Relaxed structures from a DFT study of the reaction O-H* + Zr(NMe2)4 → O-Zr(NMe2)3* + HNMe2 (first ligand exchange) on hydroxylated α-Al2O3(0001), with 15.3 bridging OH per nm²

They can include metastable forms and reference structures, such as a clean host or a free molecule. Learned potentials proposed many of the starting structures, and made any amorphous part.

A slab (Al49C6H38N3O84Zr), relaxed in r2SCAN+rVV10 with the first 35 atoms held:
181
Lattice="12.5758 0 0 -6.2879 10.891 0 0 0 25" pbc="T T F"
Al 0.001 0 6
Al 8.085 1.556 6
Al 3.594 3.112 6
Al -0.897 4.668 6
Al 7.187 6.224 6
Al 2.696 7.78 6
Al -1.796 9.335 6
O 11.002 0.59 6.137
O 1.299 1.069 6.137
O 3.871 1.453 6.137
O 6.511 2.146 6.137
O 9.383 2.625 6.137
O -0.621 3.009 6.137
O 2.019 3.702 6.137
O 4.892 4.181 6.137
O 7.464 4.565 6.137
O -2.472 5.258 6.137
O 0.401 5.737 6.137
O 2.972 6.121 6.137
O 5.612 6.814 6.137
O -4.091 7.293 6.137
O -1.519 7.677 6.137
O 1.121 8.369 6.137
O 3.994 8.848 6.137
O 6.565 9.233 6.137
O -3.37 9.925 6.137
O -0.498 10.404 6.137
O 2.074 10.789 6.137
Al 5.391 1.038 7.002
Al 0.899 2.594 7.002
Al 8.984 4.149 7.002
Al 4.492 5.705 7.002
Al 0.001 7.261 7.002
Al -4.491 8.817 7.002
Al 3.594 10.373 7.002
Al 2.694 0.517 7.281
Al 10.779 2.073 7.282
Al 6.291 3.63 7.279
Al 1.797 5.19 7.28
Al -2.694 6.744 7.28
Al 5.39 8.298 7.281
Al 0.9 9.854 7.281
O 4.271 0.071 8.282
O 6.787 0.56 8.277
O 9.599 0.933 8.278
O -0.216 1.622 8.284
O 2.295 2.118 8.285
O 5.105 2.49 8.282
O 7.872 3.174 8.281
O 10.388 3.666 8.282
O 0.615 4.043 8.284
O 3.377 4.73 8.276
O 5.892 5.222 8.276
O 8.704 5.597 8.278
O -1.116 6.291 8.279
O 1.397 6.785 8.276
O 4.21 7.155 8.274
O 6.973 7.842 8.278
O -3.093 8.34 8.276
O -0.287 8.716 8.276
O 2.478 9.401 8.278
O 4.992 9.892 8.277
O -4.778 10.269 8.281
Al 3.595 3.116 9.142
Al 7.193 6.219 9.149
Al 8.089 1.55 9.152
Al -0.9 4.67 9.15
Al 2.699 7.784 9.162
Al -1.8 9.337 9.151
Al 6.285 10.887 9.154
Al 5.386 1.041 9.612
Al 0.897 2.59 9.61
Al 8.987 4.143 9.614
Al 4.5 5.712 9.601
Al -0.006 7.274 9.606
Al -4.499 8.811 9.613
Al 3.589 10.362 9.618
O 2.971 6.337 10.429
O 8.359 0.124 10.461
O 11.183 0.47 10.471
O 1.103 0.96 10.472
O 3.852 1.684 10.468
O 6.696 2.036 10.465
O 9.207 2.519 10.476
O -0.599 3.222 10.496
O 2.197 3.613 10.485
O 4.702 4.078 10.469
O 7.469 4.782 10.46
O -2.277 5.13 10.469
O 0.207 5.629 10.453
O 5.809 6.693 10.455
O 8.31 7.181 10.464
O -1.522 7.905 10.46
O 1.299 8.26 10.461
O 3.797 8.733 10.465
O 6.555 9.441 10.466
O -3.192 9.813 10.464
O -0.692 10.307 10.464
Al 1.796 5.257 11.325
Al 2.678 0.512 11.379
Al 10.789 2.061 11.404
Al 6.3 3.627 11.385
Al -2.679 6.735 11.386
Al 5.37 8.265 11.413
Al 0.901 9.856 11.382
Al 8.068 1.576 11.727
Al 3.586 3.13 11.702
Al -0.893 4.672 11.727
Al 7.179 6.241 11.716
Al -1.824 9.368 11.724
Al 6.242 10.849 11.725
Al 2.645 7.78 11.764
O 4.212 7.316 12.519
O 4.038 0.011 12.618
O 6.935 0.452 12.608
O 9.607 1.106 12.573
O 2.363 2.071 12.588
O 5.107 2.641 12.555
O 7.657 3.098 12.629
O -1.987 3.544 12.634
O 6.032 5.111 12.581
H 4.012 5.252 12.596
O 8.721 5.755 12.565
O -1.288 6.207 12.594
O 1.587 6.618 12.627
H -0.534 6.823 12.584
O 6.773 7.749 12.627
O -2.938 8.221 12.607
H 7.524 8.364 12.645
O -0.278 8.899 12.556
O 2.255 9.324 12.63
O 5.11 9.746 12.599
O -4.769 10.445 12.559
H 4.792 0.624 12.653
O -0.443 1.464 12.659
H 0.412 1.905 12.718
H 8.398 3.726 12.662
O 0.691 4.326 12.677
O 3.237 4.657 12.662
H 3.033 9.906 12.656
H 1.065 3.434 12.761
H 7.328 0.156 13.434
H 6.365 4.863 13.447
H 9.777 1.33 13.487
H 2.661 1.842 13.475
H 5.309 2.822 13.473
H -1.613 3.285 13.48
H 8.881 6.005 13.475
H 4.223 7.136 13.477
H -2.574 7.956 13.456
H -0.092 9.146 13.461
H 5.387 9.428 13.46
H -4.567 10.578 13.485
Zr 1.849 5.555 14.374
H -0.755 7.607 14.491
H 4.902 4.793 15.068
N 3.616 6.445 15.15
H 0.307 2.164 15.158
H 5.732 6.351 15.231
H 2.699 1.688 15.277
H 3.846 3.046 15.284
N 1.834 3.639 15.314
H 2.646 8.289 15.436
H -0.253 3.82 15.486
C 4.84 5.778 15.537
C -0.546 7.428 15.541
H 4.413 8.379 15.497
C 2.875 2.718 15.663
C 0.546 3.1 15.695
N 0.501 6.451 15.683
C 3.541 7.758 15.768
H -1.483 7.09 16.016
H -0.284 8.388 16.022
H 4.905 5.629 16.627
H 2.979 2.586 16.755
H 0.498 2.87 16.773
H 3.523 7.701 16.867
C 0.698 6.144 17.09
H 1.499 5.413 17.221
H -0.217 5.731 17.544
H 0.964 7.046 17.663

A slab (Al49C6H38N3O84Zr), relaxed in r2SCAN+rVV10 with the first 35 atoms held:
181
Lattice="12.5758 0 0 -6.2879 10.891 0 0 0 25" pbc="T T F"
Al 0.001 0 6
Al 8.085 1.556 6
Al 3.594 3.112 6
Al -0.897 4.668 6
Al 7.187 6.224 6
Al 2.696 7.78 6
Al -1.796 9.335 6
O 11.002 0.59 6.137
O 1.299 1.069 6.137
O 3.871 1.453 6.137
O 6.511 2.146 6.137
O 9.383 2.625 6.137
O -0.621 3.009 6.137
O 2.019 3.702 6.137
O 4.892 4.181 6.137
O 7.464 4.565 6.137
O -2.472 5.258 6.137
O 0.401 5.737 6.137
O 2.972 6.121 6.137
O 5.612 6.814 6.137
O -4.091 7.293 6.137
O -1.519 7.677 6.137
O 1.121 8.369 6.137
O 3.994 8.848 6.137
O 6.565 9.233 6.137
O -3.37 9.925 6.137
O -0.498 10.404 6.137
O 2.074 10.789 6.137
Al 5.391 1.038 7.002
Al 0.899 2.594 7.002
Al 8.984 4.149 7.002
Al 4.492 5.705 7.002
Al 0.001 7.261 7.002
Al -4.491 8.817 7.002
Al 3.594 10.373 7.002
Al 2.694 0.517 7.281
Al 10.779 2.074 7.282
Al 6.291 3.63 7.28
Al 1.797 5.19 7.28
Al -2.694 6.743 7.281
Al 5.39 8.298 7.281
Al 0.9 9.854 7.281
O 4.271 0.07 8.283
O 6.786 0.56 8.278
O 9.598 0.933 8.278
O -0.216 1.624 8.285
O 2.296 2.118 8.286
O 5.105 2.489 8.283
O 7.872 3.174 8.281
O 10.388 3.667 8.285
O 0.615 4.044 8.286
O 3.377 4.729 8.275
O 5.892 5.222 8.276
O 8.704 5.597 8.279
O -1.115 6.289 8.28
O 1.396 6.784 8.275
O 4.211 7.155 8.272
O 6.974 7.842 8.278
O -3.094 8.34 8.275
O -0.288 8.716 8.275
O 2.478 9.402 8.277
O 4.992 9.893 8.274
O -4.778 10.269 8.28
Al 3.596 3.117 9.142
Al 7.193 6.218 9.15
Al 8.088 1.551 9.153
Al -0.898 4.671 9.156
Al 2.698 7.783 9.158
Al -1.799 9.334 9.15
Al 6.283 10.886 9.15
Al 5.385 1.039 9.612
Al 0.898 2.592 9.608
Al 8.989 4.145 9.616
Al 4.502 5.713 9.6
Al -0.005 7.274 9.61
Al -4.499 8.809 9.612
Al 3.587 10.363 9.615
O 2.973 6.338 10.42
O 8.358 0.124 10.463
O 11.182 0.47 10.464
O 1.105 0.962 10.471
O 3.851 1.684 10.472
O 6.693 2.035 10.468
O 9.205 2.519 10.475
O -0.596 3.227 10.501
O 2.193 3.611 10.491
O 4.701 4.077 10.468
O 7.469 4.781 10.461
O -2.275 5.132 10.475
O 0.209 5.63 10.462
O 5.813 6.694 10.451
O 8.311 7.18 10.464
O -1.528 7.902 10.455
O 1.304 8.263 10.455
O 3.799 8.736 10.462
O 6.555 9.441 10.464
O -3.195 9.812 10.465
O -0.695 10.305 10.463
Al 1.805 5.263 11.332
Al 2.679 0.509 11.377
Al 10.787 2.063 11.398
Al 6.298 3.626 11.387
Al -2.679 6.734 11.389
Al 5.373 8.265 11.413
Al 0.897 9.853 11.387
Al 8.066 1.574 11.728
Al 3.585 3.134 11.703
Al -0.887 4.682 11.74
Al 7.178 6.24 11.716
Al -1.828 9.364 11.722
Al 6.24 10.845 11.718
Al 2.658 7.786 11.753
O 4.218 7.329 12.512
O -0.286 8.887 12.539
O 4.037 0.011 12.616
O 6.928 0.45 12.604
H 4.797 0.618 12.649
O 9.608 1.108 12.575
O -0.433 1.475 12.632
H 0.427 1.911 12.614
O 2.365 2.078 12.607
O 5.101 2.648 12.567
O 7.656 3.097 12.629
O -1.99 3.547 12.63
O 6.025 5.113 12.577
H 4.008 5.245 12.6
O 8.716 5.754 12.567
O -1.299 6.208 12.615
O 1.593 6.631 12.611
O 6.775 7.75 12.626
O -2.938 8.22 12.614
H 7.531 8.359 12.648
O 2.256 9.325 12.628
O 5.111 9.752 12.599
O -4.77 10.449 12.557
H 8.394 3.728 12.66
O 0.699 4.338 12.709
O 3.223 4.663 12.653
H -0.554 6.832 12.654
H 3.031 9.913 12.653
H 1.074 3.445 12.764
H 7.29 0.155 13.442
H 6.341 4.868 13.45
H -2.546 7.942 13.446
H 9.766 1.348 13.488
H 2.669 1.832 13.486
H 5.282 2.863 13.481
H -1.638 3.302 13.489
H 8.877 6.007 13.476
H 4.249 7.06 13.457
H -0.117 9.052 13.466
H 5.381 9.427 13.46
H -4.582 10.587 13.484
Zr 1.835 5.64 14.388
H 0.345 2.431 14.534
H 1.15 8.619 14.836
H 4.645 4.536 15.089
N 3.726 6.425 15.069
H 5.772 5.91 15.235
H 3.2 8.454 15.252
H -0.586 8.558 15.275
C 0.873 2.606 15.468
N 1.554 3.87 15.479
C 4.775 5.534 15.52
N 0.486 6.749 15.524
C 0.426 8.189 15.536
H 1.558 1.753 15.633
H 4.903 8.109 15.567
C 3.877 7.724 15.7
H -1.552 6.496 16.005
H 0.128 2.544 16.281
H -0.507 5.115 16.383
C -0.552 6.204 16.37
H 0.646 8.603 16.534
H 4.787 5.416 16.616
C 2.105 4.106 16.806
H 3.685 7.697 16.785
H 2.527 5.113 16.892
H 2.904 3.391 17.058
H -0.473 6.568 17.407
H 1.328 4.019 17.582

A slab (Al49C6H38N3O84Zr), relaxed in r2SCAN+rVV10 with the first 35 atoms held:
181
Lattice="12.5758 0 0 -6.2879 10.891 0 0 0 25" pbc="T T F"
Al 0.001 0 6
Al 8.085 1.556 6
Al 3.594 3.112 6
Al -0.897 4.668 6
Al 7.187 6.224 6
Al 2.696 7.78 6
Al -1.796 9.335 6
O 11.002 0.59 6.137
O 1.299 1.069 6.137
O 3.871 1.453 6.137
O 6.511 2.146 6.137
O 9.383 2.625 6.137
O -0.621 3.009 6.137
O 2.019 3.702 6.137
O 4.892 4.181 6.137
O 7.464 4.565 6.137
O -2.472 5.258 6.137
O 0.401 5.737 6.137
O 2.972 6.121 6.137
O 5.612 6.814 6.137
O -4.091 7.293 6.137
O -1.519 7.677 6.137
O 1.121 8.369 6.137
O 3.994 8.848 6.137
O 6.565 9.233 6.137
O -3.37 9.925 6.137
O -0.498 10.404 6.137
O 2.074 10.789 6.137
Al 5.391 1.038 7.002
Al 0.899 2.594 7.002
Al 8.984 4.149 7.002
Al 4.492 5.705 7.002
Al 0.001 7.261 7.002
Al -4.491 8.817 7.002
Al 3.594 10.373 7.002
Al 2.694 0.517 7.282
Al 10.779 2.073 7.282
Al 6.291 3.63 7.28
Al 1.797 5.19 7.279
Al -2.695 6.744 7.28
Al 5.39 8.298 7.282
Al 0.899 9.854 7.281
O 4.272 0.07 8.283
O 6.786 0.56 8.277
O 9.599 0.933 8.278
O -0.216 1.622 8.285
O 2.295 2.118 8.285
O 5.105 2.49 8.281
O 7.872 3.175 8.281
O 10.388 3.666 8.281
O 0.614 4.042 8.282
O 3.378 4.729 8.274
O 5.893 5.223 8.277
O 8.703 5.597 8.278
O -1.116 6.29 8.278
O 1.398 6.785 8.274
O 4.211 7.155 8.273
O 6.973 7.842 8.28
O -3.094 8.34 8.275
O -0.288 8.716 8.275
O 2.479 9.401 8.278
O 4.992 9.894 8.277
O -4.778 10.269 8.281
Al 3.595 3.116 9.141
Al -0.9 4.67 9.147
Al 8.088 1.55 9.152
Al 7.194 6.22 9.152
Al 2.699 7.784 9.16
Al -1.8 9.335 9.152
Al 6.284 10.887 9.155
Al 5.385 1.04 9.613
Al 0.898 2.59 9.609
Al 8.987 4.142 9.615
Al 4.502 5.713 9.6
Al -0.006 7.273 9.605
Al -4.499 8.812 9.614
Al 3.588 10.362 9.618
O 0.212 5.623 10.447
O 2.974 6.34 10.425
O 8.358 0.123 10.46
O 11.183 0.471 10.474
O 1.101 0.962 10.476
O 3.848 1.685 10.464
O 6.698 2.036 10.461
O 9.207 2.518 10.475
O -0.599 3.22 10.496
O 2.195 3.615 10.486
O 4.703 4.08 10.467
O 7.47 4.783 10.465
O -2.277 5.13 10.467
O 5.809 6.692 10.46
O 8.309 7.181 10.464
O -1.525 7.907 10.453
O 1.298 8.258 10.457
O 3.799 8.733 10.465
O 6.555 9.443 10.468
O -3.194 9.814 10.467
O -0.692 10.305 10.469
Al 1.8 5.262 11.328
Al 2.678 0.514 11.381
Al 10.787 2.062 11.405
Al 6.3 3.626 11.386
Al -2.678 6.737 11.38
Al 5.372 8.266 11.412
Al 0.899 9.853 11.384
Al 8.066 1.573 11.726
Al 3.588 3.136 11.7
Al -0.887 4.673 11.72
Al 7.179 6.239 11.723
Al -1.825 9.367 11.728
Al 6.242 10.853 11.727
Al 2.643 7.774 11.76
O 5.113 2.637 12.532
O 4.214 7.305 12.523
O 4.038 0.013 12.617
O 6.93 0.45 12.605
H 4.794 0.624 12.645
O 9.604 1.105 12.573
O 2.361 2.079 12.59
O 7.659 3.095 12.629
O -1.989 3.549 12.63
O 3.232 4.672 12.649
O 6.037 5.108 12.6
H 3.993 5.287 12.587
O 8.725 5.76 12.57
O -1.277 6.219 12.565
O 1.589 6.612 12.622
H -0.526 6.839 12.599
O 6.775 7.752 12.627
O -2.934 8.218 12.614
H 7.527 8.365 12.647
O -0.283 8.885 12.56
O 2.255 9.325 12.612
O 5.114 9.743 12.606
H 3.029 9.912 12.644
O -4.769 10.448 12.563
O -0.451 1.462 12.672
H 1.072 3.415 12.72
H 8.403 3.721 12.663
O 0.687 4.307 12.69
H 0.401 1.903 12.752
H 7.309 0.156 13.438
H -2.539 7.94 13.445
H 9.773 1.326 13.488
H 2.653 1.879 13.486
H 5.303 2.777 13.458
H -1.619 3.281 13.475
H 6.389 4.837 13.451
H 8.868 6.035 13.477
H 4.217 7.231 13.491
H -0.094 9.066 13.481
H 5.425 9.435 13.46
H -4.568 10.592 13.487
Zr 1.848 5.524 14.386
H -1.553 5.382 14.565
H 4.378 3.676 14.912
H 3.697 2.036 15.039
H 1.957 8.311 14.991
H 3.619 8.864 15.122
N 3.356 6.75 15.222
N 2.326 3.662 15.31
C 3.631 3.073 15.435
H 1.295 1.811 15.466
C 2.908 8.106 15.492
C -1.223 5.592 15.579
N 0.197 5.843 15.619
H 5.393 7.167 15.633
H 4.934 5.462 15.74
C 1.345 2.811 15.942
H 0.349 3.253 15.879
H -1.799 6.461 15.948
C 4.585 6.477 15.932
H -1.5 4.748 16.235
H 3.951 2.997 16.488
H 2.774 8.281 16.571
H 1.57 2.631 17.007
C 0.605 6.073 16.998
H 4.463 6.584 17.023
H 1.689 6.193 17.08
H 0.134 6.978 17.413
H 0.318 5.229 17.644

A slab (Al49C6H38N3O84Zr), relaxed in r2SCAN+rVV10 with the first 35 atoms held:
181
Lattice="12.5758 0 0 -6.2879 10.891 0 0 0 25" pbc="T T F"
Al 0.001 0 6
Al 8.085 1.556 6
Al 3.594 3.112 6
Al -0.897 4.668 6
Al 7.187 6.224 6
Al 2.696 7.78 6
Al -1.796 9.335 6
O 11.002 0.59 6.137
O 1.299 1.069 6.137
O 3.871 1.453 6.137
O 6.511 2.146 6.137
O 9.383 2.625 6.137
O -0.621 3.009 6.137
O 2.019 3.702 6.137
O 4.892 4.181 6.137
O 7.464 4.565 6.137
O -2.472 5.258 6.137
O 0.401 5.737 6.137
O 2.972 6.121 6.137
O 5.612 6.814 6.137
O -4.091 7.293 6.137
O -1.519 7.677 6.137
O 1.121 8.369 6.137
O 3.994 8.848 6.137
O 6.565 9.233 6.137
O -3.37 9.925 6.137
O -0.498 10.404 6.137
O 2.074 10.788 6.137
Al 5.39 1.038 7.002
Al 0.899 2.594 7.002
Al 8.984 4.149 7.002
Al 4.492 5.705 7.002
Al 0.001 7.261 7.002
Al -4.49 8.817 7.002
Al 3.594 10.373 7.002
Al 2.694 0.517 7.281
Al 10.779 2.073 7.282
Al 6.291 3.63 7.28
Al 1.797 5.191 7.28
Al -2.694 6.743 7.281
Al 5.39 8.298 7.281
Al 0.899 9.854 7.281
O 4.27 0.071 8.283
O 6.786 0.56 8.278
O 9.598 0.933 8.278
O -0.216 1.624 8.285
O 2.296 2.119 8.286
O 5.105 2.489 8.283
O 7.872 3.175 8.281
O 10.388 3.667 8.285
O 0.615 4.044 8.286
O 3.377 4.729 8.276
O 5.892 5.222 8.276
O 8.704 5.597 8.279
O -1.115 6.289 8.281
O 1.396 6.784 8.275
O 4.211 7.155 8.272
O 6.974 7.842 8.278
O -3.094 8.34 8.275
O -0.288 8.716 8.275
O 2.478 9.402 8.277
O 4.992 9.893 8.275
O -4.778 10.269 8.28
Al 3.596 3.117 9.143
Al 7.193 6.219 9.15
Al 8.088 1.551 9.153
Al -0.898 4.671 9.156
Al 2.698 7.783 9.158
Al -1.799 9.334 9.15
Al 6.283 10.887 9.151
Al 5.385 1.039 9.612
Al 0.897 2.592 9.609
Al 8.989 4.145 9.616
Al 4.501 5.713 9.601
Al -0.005 7.274 9.61
Al -4.499 8.809 9.612
Al 3.587 10.363 9.616
O 2.972 6.338 10.421
O 8.358 0.124 10.464
O 11.182 0.47 10.465
O 1.105 0.962 10.472
O 3.851 1.684 10.473
O 6.693 2.035 10.466
O 9.206 2.519 10.475
O -0.596 3.227 10.501
O 2.193 3.611 10.493
O 4.7 4.077 10.468
O 7.469 4.781 10.461
O -2.275 5.133 10.474
O 0.209 5.63 10.462
O 5.813 6.694 10.451
O 8.31 7.18 10.464
O -1.528 7.902 10.455
O 1.304 8.263 10.456
O 3.8 8.735 10.462
O 6.555 9.441 10.464
O -3.194 9.812 10.465
O -0.695 10.306 10.463
Al 1.805 5.263 11.333
Al 2.679 0.509 11.376
Al 10.788 2.064 11.399
Al 6.298 3.626 11.385
Al -2.68 6.734 11.389
Al 5.374 8.265 11.413
Al 0.896 9.852 11.386
Al 8.066 1.573 11.728
Al 3.584 3.134 11.705
Al -0.887 4.683 11.74
Al 7.178 6.239 11.716
Al -1.828 9.364 11.722
Al 6.24 10.845 11.718
Al 2.659 7.786 11.753
O 4.219 7.331 12.513
O -0.286 8.887 12.54
O 4.037 0.011 12.617
O 6.928 0.45 12.604
H 4.796 0.618 12.648
O 9.608 1.109 12.576
O -0.432 1.474 12.633
H 0.429 1.908 12.622
O 2.365 2.078 12.61
O 5.103 2.646 12.563
O 7.656 3.097 12.628
O -1.99 3.548 12.63
O 6.024 5.112 12.576
H 4.007 5.243 12.605
O 8.716 5.754 12.566
O -1.3 6.208 12.615
O 1.593 6.633 12.611
O 6.776 7.75 12.626
O -2.938 8.22 12.615
H 7.531 8.358 12.647
O 2.258 9.326 12.627
O 5.111 9.752 12.599
O -4.77 10.449 12.556
H 8.393 3.729 12.659
O 0.697 4.34 12.71
O 3.221 4.662 12.656
H -0.556 6.835 12.653
H 3.032 9.914 12.652
H 1.073 3.447 12.769
H 7.292 0.155 13.442
H 6.338 4.867 13.449
H -2.544 7.941 13.445
H 9.763 1.354 13.488
H 2.673 1.827 13.486
H 5.3 2.853 13.476
H -1.641 3.305 13.49
H 8.878 6.006 13.475
H 4.257 7.051 13.455
H -0.117 9.055 13.466
H 5.381 9.426 13.46
H -4.578 10.579 13.483
Zr 1.828 5.648 14.39
H 0.284 2.476 14.538
H 1.205 8.644 14.788
H 4.603 4.486 15.088
N 3.734 6.398 15.07
H 5.766 5.83 15.24
H 3.254 8.438 15.27
H -0.511 8.637 15.304
C 0.809 2.639 15.476
N 1.511 3.892 15.493
C 4.758 5.479 15.521
N 0.52 6.801 15.531
C 0.501 8.243 15.525
H 1.48 1.774 15.64
H 4.947 8.049 15.589
C 3.912 7.688 15.713
H -1.5 6.633 16.117
H 0.06 2.588 16.285
H -0.497 5.208 16.438
C -0.496 6.298 16.429
H 0.775 8.663 16.507
H 4.765 5.359 16.617
C 2.054 4.12 16.825
H 3.714 7.656 16.798
H 2.5 5.117 16.91
H 2.832 3.387 17.089
H -0.35 6.655 17.461
H 1.268 4.055 17.593

A slab (Al49C6H38N3O84Zr), relaxed in r2SCAN+rVV10 with the first 35 atoms held:
181
Lattice="12.5758 0 0 -6.2879 10.891 0 0 0 25" pbc="T T F"
Al 0.001 0 6
Al 8.085 1.556 6
Al 3.594 3.112 6
Al -0.897 4.668 6
Al 7.187 6.224 6
Al 2.696 7.78 6
Al -1.796 9.335 6
O 11.002 0.59 6.137
O 1.299 1.069 6.137
O 3.871 1.453 6.137
O 6.511 2.146 6.137
O 9.383 2.625 6.137
O -0.621 3.009 6.137
O 2.019 3.702 6.137
O 4.892 4.181 6.137
O 7.464 4.565 6.137
O -2.472 5.258 6.137
O 0.401 5.737 6.137
O 2.972 6.121 6.137
O 5.612 6.814 6.137
O -4.091 7.293 6.137
O -1.519 7.677 6.137
O 1.121 8.369 6.137
O 3.994 8.848 6.137
O 6.565 9.233 6.137
O -3.37 9.925 6.137
O -0.498 10.404 6.137
O 2.074 10.788 6.137
Al 5.39 1.038 7.002
Al 0.899 2.594 7.002
Al 8.984 4.149 7.002
Al 4.492 5.705 7.002
Al 0.001 7.261 7.002
Al -4.49 8.817 7.002
Al 3.594 10.373 7.002
Al 2.695 0.519 7.281
Al 10.781 2.075 7.281
Al 6.29 3.631 7.28
Al 1.795 5.186 7.28
Al -2.695 6.741 7.281
Al 5.392 8.299 7.282
Al 0.899 9.856 7.28
O 4.279 0.065 8.283
O 6.789 0.556 8.28
O 9.599 0.931 8.277
O -0.214 1.623 8.28
O 2.298 2.116 8.274
O 5.108 2.489 8.279
O 7.867 3.176 8.279
O 10.381 3.668 8.277
O 0.612 4.05 8.279
O 3.379 4.736 8.278
O 5.89 5.226 8.277
O 8.699 5.599 8.277
O -1.115 6.291 8.28
O 1.399 6.785 8.28
O 4.205 7.154 8.282
O 6.97 7.846 8.278
O -3.091 8.338 8.279
O -0.284 8.713 8.285
O 2.477 9.399 8.282
O 4.995 9.895 8.28
O -4.772 10.267 8.277
Al 8.088 1.555 9.149
Al 3.595 3.11 9.141
Al 7.188 6.223 9.15
Al 2.695 7.78 9.148
Al 0.009 0.003 9.156
Al -0.906 4.665 9.161
Al -1.802 9.336 9.153
Al 5.386 1.034 9.617
Al 0.9 2.591 9.614
Al 8.981 4.148 9.615
Al 4.492 5.704 9.609
Al -0.011 7.27 9.602
Al -4.49 8.822 9.614
Al 3.602 10.376 9.609
O 2.212 3.612 10.442
O 8.368 0.118 10.458
O 11.189 0.482 10.468
O 1.114 0.961 10.462
O 3.865 1.671 10.459
O 6.697 2.026 10.467
O 9.196 2.515 10.461
O -0.607 3.24 10.467
O 4.702 4.078 10.471
O 7.456 4.783 10.462
O -2.283 5.141 10.462
O 0.205 5.658 10.468
O 2.963 6.334 10.477
O 5.799 6.702 10.458
O 8.291 7.183 10.457
O -1.523 7.895 10.475
O 1.306 8.245 10.484
O 3.819 8.736 10.457
O 6.572 9.461 10.466
O -3.183 9.817 10.47
O -0.672 10.287 10.479
Al 1.761 5.175 11.339
Al 2.697 0.522 11.437
Al 10.784 2.085 11.385
Al 6.293 3.624 11.391
Al -2.724 6.717 11.376
Al 5.415 8.306 11.388
Al 0.922 9.851 11.369
Al -0.016 0.032 11.729
Al 8.066 1.573 11.722
Al 3.581 3.113 11.698
Al 7.145 6.239 11.723
Al 2.737 7.788 11.718
Al -1.818 9.341 11.716
Al -0.872 4.692 11.761
O 2.443 2.024 12.544
O 5.121 2.65 12.542
O 4.265 7.303 12.532
O 6.949 0.415 12.613
O 9.607 1.103 12.569
O -0.418 1.562 12.624
H 0.331 2.183 12.614
O 7.662 3.092 12.627
O -2.047 3.563 12.574
H 8.413 3.71 12.645
O 0.66 4.349 12.643
O 3.181 4.669 12.645
O 6.018 5.107 12.609
O 8.672 5.75 12.56
O -1.411 6.194 12.638
O 6.774 7.77 12.622
O -2.971 8.224 12.582
H 7.536 8.374 12.649
O -0.265 8.809 12.617
O 2.292 9.318 12.596
O 5.137 9.786 12.6
H 3.043 9.937 12.634
O -4.774 10.456 12.598
O -2.203 10.845 12.636
H 4.803 0.606 12.677
H 3.945 5.28 12.661
O 1.64 6.692 12.721
H -0.824 6.943 12.77
H 0.839 7.237 12.78
H 7.371 0.145 13.434
H -1.728 3.324 13.446
H 6.4 4.823 13.443
H 5.493 9.497 13.444
H 9.779 1.356 13.476
H 2.391 2.22 13.516
H 5.274 2.809 13.472
H 8.875 5.979 13.466
H 4.417 7.432 13.467
H -2.708 7.997 13.476
H -0.174 9.219 13.482
H -4.607 10.781 13.484
Zr 1.621 4.906 14.388
H 2.772 8.198 14.505
H -2.108 4.753 15.014
N 2.296 2.98 15.094
H -0.962 3.388 15.132
H 0.501 1.889 15.221
H 4.138 1.931 15.177
H 4.267 3.711 15.178
C 3.085 7.722 15.432
H 1.957 0.942 15.549
C 3.673 2.864 15.54
N -0.108 5.27 15.496
N 2.703 6.335 15.47
C -1.227 4.364 15.555
H -1.304 7.009 15.609
H 4.176 7.861 15.56
C 1.487 1.933 15.688
C -0.459 6.519 16.13
H 0.388 7.206 16.121
H 2.624 8.285 16.262
H 3.762 2.858 16.638
H -1.539 4.175 16.595
H 1.35 2.063 16.774
C 2.912 5.808 16.809
H 2.524 4.788 16.903
H 3.977 5.784 17.088
H -0.779 6.376 17.174
H 2.387 6.417 17.562
